Relaxed surfaces of BAs (F-43m)

Miller indices refer to the conventional cell with roughly a = 4.8 Å. A slab's termination, or an adsorbate's site, needn't be the most stable one. Unless it was free, the lattice is the bulk crystal's, which may come from another functional.

A (100) slab with As6 beyond the crystal's formula (As14B8), relaxed in r2SCAN+rVV10:
22
Lattice="4.7746 0 0 0 4.7746 0 0 0 28.2039" pbc="T T F"
As 2.069 2.922 7.588
As 0.318 4.674 7.588
As 1.194 1.411 9.326
As 3.581 3.798 9.326
B 2.415 0.245 10.514
B 4.747 2.577 10.514
As 3.581 1.411 11.741
As 1.194 3.798 11.681
B 0.006 0.211 12.908
B 2.381 2.61 12.908
As 1.194 1.411 14.102
As 3.581 3.798 14.102
B 2.393 0.223 15.296
B 4.769 2.598 15.296
As 3.581 1.411 16.522
As 1.194 3.798 16.463
B 0.028 0.189 17.69
B 2.36 2.632 17.69
As 1.194 1.411 18.878
As 3.581 3.798 18.878
As 2.705 0.535 20.616
As 4.457 2.286 20.616

A (100) slab with As6 beyond the crystal's formula (As14B8), relaxed in r2SCAN+rVV10:
22
Lattice="4.7746 0 0 0 4.7746 0 0 0 28.2039" pbc="T T F"
As 4.773 0.218 7.666
As 2.389 2.603 7.666
As 1.194 1.411 9.321
As 3.581 3.798 9.321
B 2.388 0.217 10.515
B 0 2.604 10.515
As 3.581 1.411 11.712
As 1.194 3.798 11.712
B 0 0.217 12.908
B 2.387 2.604 12.908
As 1.194 1.411 14.102
As 3.581 3.798 14.102
B 2.387 0.217 15.295
B 0 2.604 15.295
As 3.581 1.411 16.492
As 1.194 3.798 16.492
B 0 0.217 17.689
B 2.387 2.605 17.689
As 1.194 1.411 18.883
As 3.581 3.798 18.883
As 2.386 0.216 20.538
As 0.001 2.606 20.538

A (100) slab with As2 beyond the crystal's formula (As12B10, net moment 1.1 μB), relaxed in r2SCAN+rVV10:
22
Lattice="4.7746 0 0 0 4.7746 0 0 0 25.8166" pbc="T T F"
As 3.312 0.924 6.967
As 1.463 3.85 6.967
B 0 0 8.129
B 2.387 2.387 8.129
As 1.155 1.232 9.326
As 3.619 3.543 9.326
B 2.387 0 10.486
B 0 2.387 10.559
As 3.575 1.187 11.712
As 1.2 3.587 11.712
B 0 0 12.908
B 2.387 2.387 12.908
As 1.2 1.187 14.104
As 3.575 3.587 14.104
B 2.387 0 15.33
B 0 2.387 15.258
As 3.619 1.232 16.49
As 1.155 3.543 16.49
B 0 0 17.688
B 2.387 2.387 17.688
As 1.463 0.924 18.849
As 3.312 3.85 18.849

A (100) slab with As4 beyond the crystal's formula (As14B10, net moment 2.1 μB), relaxed in r2SCAN+rVV10:
24
Lattice="4.7746 0 0 0 4.7746 0 0 0 30.5912" pbc="T T F"
As 2.288 2.387 7.73
As 0.975 1.074 9.307
As 3.601 3.701 9.307
B 2.288 0 10.502
B 4.675 2.387 10.502
As 3.471 1.204 11.713
As 1.104 3.571 11.713
B 4.675 0 12.899
B 2.288 2.387 12.914
As 1.091 1.191 14.102
As 3.484 3.584 14.102
B 2.288 0 15.296
B 4.675 2.387 15.296
As 3.479 1.197 16.489
As 1.097 3.578 16.489
B 4.675 0 17.677
B 2.288 2.387 17.692
As 1.084 1.183 18.878
As 3.492 3.591 18.878
B 2.288 0 20.089
B 4.675 2.387 20.089
As 3.362 1.313 21.284
As 1.214 3.461 21.284
As 4.675 0 22.861
